Crystal record: Cs2ZnTiTe4 (I-42m)

Cs2ZnTiTe4 was modelled from Cs2ZnSnTe4 (I-42m; itself a constructed crystal) by replacing Sn by Ti.

How was it computed?
Our DFT code relaxed the cell in HSE06, with our DFT code's soft PAW datasets, plane waves to 420 eV, Gaussian smearing of 0.02 eV, and energies, forces and stresses corrected to twice the k-points along each axis by r2SCAN's change. That geometry also served for G0W0@PBE (VASP). A copy was also relaxed with r2SCAN (our DFT code).

Computing times, on virtual CPUs of a shared AMD EPYC server
Method | k-points | One run
HSE06 (our DFT code) | 3×3×3 | 72 s on 2 CPUs
r2SCAN (our DFT code) | 5×5×5 | 81 s on 1 CPU
r2SCAN+SOC (our DFT code) | 5×5×5 | 76 s on 2 CPUs
HLE17 (VASP) | 5×5×5 | not given
DD-r2SCANH (VASP) | 3×3×3 | not given
G0W0@PBE (VASP) | 2×2×2 | not given
evGW0@PBEsol (VASP) | 2×2×2 | not given
One run is the wall time to compute the 8-atom cell from scratch, at fixed geometry with those k-points, plus any analysis of its bands, orbitals and charges, which differs between methods. One run of DD-r2SCANH (VASP) leaves out the run for its permittivity. Semilocal runs correct the energies, forces and stresses of HSE06 (our DFT code) for a coarse k-mesh, and a single run's time leaves them out.

The G0W0@PBE gap is rough, as its basis and k-mesh aren't fully converged. Spin-orbit coupling is left out of the properties listed below, though the crystal holds Te.

Where are the atoms?
The crystal is tetragonal (I-42m). Its primitive cell in extended XYZ format, in Å:
8
Lattice="-4.649 4.649 3.5281 4.649 -4.649 3.5281 4.649 4.649 -3.5281" pbc="T T T"
Zn 0 0 0
Ti 0 0 3.528
Te 1.423 1.423 5.223
Te -1.423 1.423 1.833
Te 3.226 3.226 1.695
Te 1.423 -1.423 1.833
Cs 4.649 0 0
Cs 0 4.649 0

What does the calculation predict?
Property | Method and value
Band gap (eV) | HSE06 gives 2.18, G0W0@PBE gives 2.72, r2SCAN gives 1.51
Formation energy (eV/atom) | HSE06 gives −0.903, r2SCAN gives −0.952
Volume per atom (Å³) | HSE06 gives 38.13, r2SCAN gives 37.86
Harmonic-mean electron mass (m_e) | r2SCAN gives 1.253

In HSE06 the gap is nearly direct. The self-consistent evGW0@PBEsol in the program VASP gives a band gap of 3.09 eV. HLE17 in the program VASP disagrees on the harmonic-mean electron mass, giving 1.581 m_e.

What is known of its stability?
At 0 K, HSE06 finds no imaginary vibration at the zone centre.